Relaxed surfaces of InTe (I4/mcm)

Miller indices refer to the conventional cell with roughly a = 8.4 Å, c = 7.2 Å. A slab's termination, or an adsorbate's site, needn't be the most stable one. Unless it was free, the lattice is the bulk crystal's, which may come from another functional.

A (110) slab (12 In and 12 Te atoms), relaxed in r2SCAN+rVV10 with the first 12 atoms held:
24
Lattice="6.9734 0 0 -3.2992 6.1436 0 0 0 31.4884" pbc="T T F"
Te 4.405 1.536 12.349
In 0.919 1.536 13.155
In 2.756 4.608 13.155
Te -0.731 4.608 13.961
In 3.487 0 16.147
Te 6.282 0.414 16.147
Te 2.529 2.658 16.147
In -1.65 3.072 16.147
Te -0.731 4.608 18.334
In 0.919 1.536 19.14
In 2.756 4.608 19.14
Te 4.405 1.536 19.945
In 0.919 1.536 7.464
In 2.756 4.608 7.464
Te 4.405 1.536 7.85
Te 1.169 3.471 9.999
Te -2.631 5.744 9.999
In 3.506 0.032 10.142
In 5.305 3.04 10.142
Te 1.141 3.488 21.901
Te -2.603 5.727 21.901
In 3.487 0.001 22.17
In 5.323 3.071 22.17
Te 4.405 1.536 24.263

A (310) slab (16 In and 16 Te atoms), relaxed in r2SCAN+rVV10 with the first 12 atoms held:
32
Lattice="7.1585 0 0 -3.5793 13.3823 0 0 0 26.2806" pbc="T T F"
Te 3.579 11.066 11.081
In 1.79 4.015 11.802
In 5.369 4.015 11.802
Te 0 10.345 12.523
Te 0 5.97 12.78
In 1.79 0 13.14
In 5.369 0 13.14
Te 3.579 7.412 13.501
Te 3.579 3.037 13.758
In -1.79 9.368 14.479
In 1.79 9.368 14.479
Te 0 2.316 15.199
Te 3.579 13.017 7.161
In 1.793 2.378 8.089
In 5.365 2.378 8.089
Te 0 9.952 8.106
In -1.797 11.871 9.018
In 1.797 11.871 9.018
Te 3.579 4.848 9.761
Te 3.579 0.515 9.992
In -1.818 8.184 10.733
In 1.818 8.184 10.733
Te 0 2.05 10.756
Te 3.579 11.349 15.322
In 1.778 5.07 15.782
In 5.381 5.07 15.782
Te 0 12.816 16.003
Te 0 8.32 16.333
In 1.795 1.267 17.222
In 5.364 1.267 17.222
Te 3.579 3.324 18.011
Te 0 0.407 19.099
